Relaxed structures: Pm-3m BaNbO3(111) on P63/mmc La(0001)

3 cells of BaNbO3(111) on 7 of La(0001), with [1-21] along [5-4-10]; the film is strained by −0.9% and −0.9% in the plane and +0.9% along its normal. The learned potential PET-MAD placed the film on the substrate, for up to three pairs of terminations. DFT then relaxed up to 6 Å on each side of the interface, with the rest of the substrate held and the rest of the film rigid, and the same atoms of each slab alone.

The strained slab of Pm-3m BaNbO3(111) alone (15 Ba, 15 Nb and 45 O atoms), relaxed in r2SCAN+rVV10:
75
Lattice="-1.8751 9.7435 0 -7.5005 -6.4957 0 0 0 24" pbc="T T F"
Nb -4.979 -2.218 6.669
Nb -8.729 2.113 6.669
Nb -3.103 3.195 6.669
O -4.659 -3.876 7.461
O -6.577 -1.664 7.456
O -3.701 -1.112 7.46
O -0.951 -0.582 7.457
O -8.409 0.454 7.462
O -2.783 1.537 7.462
O -7.452 3.218 7.46
O -4.702 3.749 7.457
O -1.826 4.301 7.46
Ba -7.478 -4.383 7.714
Ba -5.602 1.029 7.714
Ba -3.727 6.443 7.714
Nb -8.101 -1.136 8.742
Nb -2.475 -0.054 8.742
Nb -6.226 4.276 8.742
O -5.923 -4.923 9.922
O -7.787 -2.77 9.916
O -2.161 -1.688 9.916
O -6.843 -0.048 9.917
O -4.048 0.491 9.922
O -1.218 1.034 9.917
O -5.911 2.643 9.916
O -4.968 5.365 9.917
O -2.173 5.904 9.922
Ba -4.974 -2.22 10.072
Ba -8.725 2.11 10.072
Ba -3.099 3.193 10.072
Nb -7.476 -4.385 11.133
Nb -5.601 1.028 11.133
Nb -3.726 6.441 11.133
O -7.165 -6.008 12.317
O -6.228 -3.301 12.317
O -3.415 -2.76 12.317
Ba -8.103 -1.136 12.317
O -5.29 -0.595 12.317
Ba -2.478 -0.053 12.317
O -7.165 1.57 12.317
O -4.353 2.112 12.317
O -1.54 2.653 12.317
Ba -6.228 4.277 12.317
O -3.415 4.818 12.317
O -2.478 7.525 12.317
Nb -4.979 -2.218 13.585
Nb -8.73 2.112 13.585
Nb -3.104 3.195 13.585
O -4.663 -3.822 14.612
O -6.522 -1.688 14.612
O -3.748 -1.145 14.611
O -0.897 -0.605 14.612
O -8.414 0.508 14.612
O -2.788 1.591 14.612
O -7.499 3.185 14.611
O -4.647 3.725 14.612
O -1.873 4.268 14.611
Ba -7.48 -4.382 14.899
Ba -5.605 1.031 14.899
Ba -3.73 6.444 14.899
Nb -8.105 -1.133 16.12
Nb -2.479 -0.051 16.12
Nb -6.23 4.28 16.12
O -5.886 -4.913 16.957
O -7.809 -2.737 16.951
O -2.184 -1.655 16.951
O -6.859 -0.083 16.953
O -4.011 0.5 16.957
O -1.233 0.999 16.953
O -5.934 2.676 16.951
O -4.984 5.33 16.953
O -2.136 5.913 16.957
Ba -4.986 -2.216 17.308
Ba -8.737 2.114 17.308
Ba -3.111 3.197 17.308

The interface (15 Ba, 28 La, 15 Nb and 45 O atoms), relaxed in r2SCAN+rVV10:
103
Lattice="-1.8751 9.7435 0 -7.5005 -6.4957 0 0 0 34.56" pbc="T T F"
La -7.496 -4.337 6.653
La -5.621 -1.089 6.653
La -1.871 -1.089 6.653
La -7.496 2.159 6.653
La -3.746 2.159 6.653
La -5.621 5.407 6.653
La -1.871 5.407 6.653
La -5.613 -3.259 9.422
La -7.489 -0.012 9.422
La -3.738 -0.012 9.422
La -9.364 3.236 9.422
La -5.613 3.236 9.422
La -1.863 3.236 9.422
La -3.738 6.484 9.422
La -1.788 0.741 12.203
La -1.573 7.433 12.202
La -4.088 -2.175 12.262
La -3.663 3.914 12.32
La -7.496 4.302 12.505
La -7.609 -2.834 12.917
La -5.547 0.954 12.925
La -3.751 6.526 14.063
La -7.874 -0.788 15.503
La -2.659 0.129 15.506
La -6.059 4.143 15.491
La -4.986 -2.271 15.939
La -8.795 2.345 15.916
La -2.865 3.319 15.924
O -4.601 -3.838 17.627
O -6.54 -1.559 17.64
O -3.658 -0.966 17.583
O -0.962 -0.431 17.593
O -8.326 0.55 17.591
O -2.727 1.631 17.649
O -7.389 3.336 17.629
O -4.687 3.824 17.575
O -1.721 4.446 17.611
Ba -7.418 -4.275 17.747
Ba -3.679 6.546 17.718
Ba -5.549 1.134 17.802
Nb -8.053 -1.02 18.821
Nb -2.443 0.047 18.82
Nb -6.175 4.367 18.819
Ba -4.929 -2.124 19.932
Ba -8.689 2.216 19.925
Ba -3.051 3.299 19.927
O -5.861 -4.83 20.036
O -7.742 -2.652 20.034
O -2.126 -1.577 20.025
O -1.184 1.119 20.039
O -4.923 5.443 20.032
O -2.11 6.009 20.029
O -6.81 0.05 20.053
O -3.995 0.584 20.052
O -5.861 2.755 20.051
Nb -7.432 -4.284 21.232
Nb -5.556 1.128 21.247
Nb -3.681 6.541 21.226
O -7.122 -5.903 22.416
O -6.188 -3.203 22.416
O -3.371 -2.663 22.411
Ba -8.064 -1.038 22.384
O -5.25 -0.493 22.422
Ba -2.432 0.043 22.383
O -7.117 1.671 22.419
O -4.31 2.207 22.422
O -1.493 2.752 22.411
Ba -6.184 4.381 22.383
O -3.368 4.921 22.417
O -2.438 7.626 22.414
Nb -4.933 -2.12 23.609
Nb -8.683 2.211 23.609
Nb -3.057 3.293 23.609
Ba -7.431 -4.284 24.694
Ba -5.556 1.129 24.694
Ba -3.681 6.542 24.694
O -4.62 -3.738 24.823
O -6.489 -1.581 24.826
O -3.687 -1.043 24.823
O -0.864 -0.498 24.826
O -8.37 0.592 24.823
O -2.744 1.675 24.823
O -7.437 3.287 24.823
O -4.614 3.832 24.826
O -1.812 4.37 24.823
Nb -8.06 -1.037 25.998
Nb -2.435 0.046 25.998
Nb -6.185 4.376 25.998
Ba -4.938 -2.116 27.03
Ba -8.688 2.214 27.03
Ba -3.063 3.297 27.03
O -5.843 -4.836 27.321
O -7.759 -2.612 27.345
O -2.134 -1.53 27.345
O -6.853 0.02 27.341
O -3.968 0.577 27.321
O -1.227 1.102 27.341
O -5.884 2.801 27.345
O -4.978 5.433 27.341
O -2.093 5.99 27.321
Nb -7.442 -4.284 28.063
Nb -5.567 1.13 28.063
Nb -3.692 6.543 28.063

The strained slab of Pm-3m BaNbO3(111) alone (15 Ba, 15 Nb and 45 O atoms), relaxed in r2SCAN+rVV10:
75
Lattice="-1.8751 9.7435 0 -7.5005 -6.4957 0 0 0 24" pbc="T T F"
Ba -7.46 -4.33 6.786
Ba -5.585 1.083 6.786
Ba -3.71 6.496 6.786
O -4.479 -3.789 7.063
O -6.605 -1.771 7.063
O -3.795 -0.937 7.063
O -0.98 -0.688 7.063
O -8.229 0.542 7.062
O -2.604 1.625 7.062
O -7.545 3.393 7.063
O -4.73 3.642 7.063
O -1.92 4.476 7.063
Nb -8.084 -1.083 7.899
Nb -2.459 0 7.899
Nb -6.209 4.33 7.899
Ba -4.958 -2.166 9.12
Ba -8.708 2.164 9.12
Ba -3.083 3.247 9.12
O -5.893 -4.822 9.398
O -7.814 -2.738 9.392
O -2.189 -1.655 9.392
O -6.785 -0.024 9.391
O -4.017 0.591 9.398
O -1.159 1.059 9.391
O -5.939 2.675 9.392
O -4.91 5.389 9.391
O -2.142 6.004 9.398
Nb -7.457 -4.332 10.461
Nb -5.582 1.081 10.461
Nb -3.707 6.494 10.461
Ba -8.08 -1.084 11.605
Ba -2.455 -0.002 11.605
Ba -6.205 4.329 11.605
O -7.134 -5.937 11.72
O -6.229 -3.248 11.719
O -3.379 -2.729 11.722
O -5.258 -0.524 11.72
O -7.129 1.601 11.722
O -4.354 2.165 11.719
O -1.503 2.684 11.722
O -3.384 4.889 11.72
O -2.479 7.579 11.719
Nb -4.956 -2.167 12.886
Nb -8.706 2.164 12.886
Nb -3.081 3.246 12.886
Ba -7.455 -4.331 13.971
Ba -5.58 1.082 13.971
Ba -3.704 6.495 13.971
O -4.643 -3.785 14.1
O -6.513 -1.628 14.104
O -3.71 -1.09 14.101
O -0.887 -0.545 14.104
O -8.393 0.545 14.1
O -2.768 1.628 14.1
O -7.461 3.24 14.101
O -4.637 3.786 14.104
O -1.835 4.323 14.101
Nb -8.084 -1.084 15.275
Nb -2.458 -0.001 15.275
Nb -6.209 4.329 15.275
Ba -4.962 -2.163 16.307
Ba -8.712 2.167 16.307
Ba -3.086 3.25 16.307
O -5.867 -4.883 16.599
O -7.783 -2.659 16.622
O -2.157 -1.577 16.622
O -6.876 -0.027 16.619
O -3.991 0.53 16.599
O -1.251 1.056 16.619
O -5.907 2.754 16.622
O -5.001 5.386 16.619
O -2.116 5.943 16.599
Nb -7.465 -4.33 17.34
Nb -5.59 1.083 17.34
Nb -3.715 6.496 17.34
